Relaxed surfaces of MgHf2Ni9 (R-3m)

Miller indices refer to the conventional cell with roughly a = 5.2 Å, c = 18.9 Å. A slab's termination, or an adsorbate's site, needn't be the most stable one. Unless it was free, the lattice is the bulk crystal's, which may come from another functional.

A (0001) slab with S added as an adsorbate (Hf4Mg2Ni18S, net moment 2.9 μB), relaxed in r2SCAN with the first 16 atoms held:
25
Lattice="5.2133 0 0 -2.6067 4.5149 0 0 0 25.5363" pbc="T T F"
Ni 1.3 0.75 6.291
Ni 3.914 0.75 6.291
Hf 0 3.01 6.343
Ni 2.607 3.014 6.291
Hf 2.607 1.505 8.329
Ni 0 1.411 8.391
Ni -1.385 3.81 8.391
Ni 1.385 3.81 8.391
Ni 1.303 0.752 10.48
Ni 3.91 0.752 10.48
Mg 0 3.01 10.48
Ni 2.607 3.01 10.48
Hf 0 0 12.649
Ni 2.607 0.104 12.556
Ni 1.393 2.206 12.556
Ni 3.82 2.206 12.556
Hf 0 3.01 14.617
Ni 1.377 0.795 14.718
Ni 3.836 0.795 14.718
Ni 2.606 2.924 14.718
Ni 2.606 0.087 16.787
Ni 1.378 2.214 16.787
Ni 3.834 2.214 16.787
Mg 0 0 16.882
S -0.001 3.01 18.203

A (0001) slab with S added as an adsorbate (Hf4Mg2Ni18S, net moment 3 μB), relaxed in r2SCAN with the first 16 atoms held:
25
Lattice="5.2133 0 0 -2.6067 4.5149 0 0 0 25.5363" pbc="T T F"
Mg 0 0 6.145
Ni 2.607 0.001 6.33
Ni 1.304 2.257 6.33
Ni 3.909 2.257 6.33
Ni 1.375 0.794 8.317
Ni 3.838 0.794 8.317
Ni 2.607 2.927 8.317
Hf 0 3.01 8.437
Hf 0 0 10.387
Ni 2.607 0.104 10.48
Ni 1.393 2.206 10.48
Ni 3.82 2.206 10.48
Ni 1.303 0.752 12.556
Ni 3.91 0.752 12.556
Mg 0 3.01 12.556
Ni 2.607 3.01 12.556
Ni 0 1.414 14.674
Hf 2.607 1.505 14.659
Ni -1.382 3.808 14.674
Ni 1.382 3.808 14.674
Hf 0 3.01 16.691
Ni 1.267 0.731 16.792
Ni 3.947 0.731 16.792
Ni 2.607 3.052 16.792
S 2.607 1.505 18.312
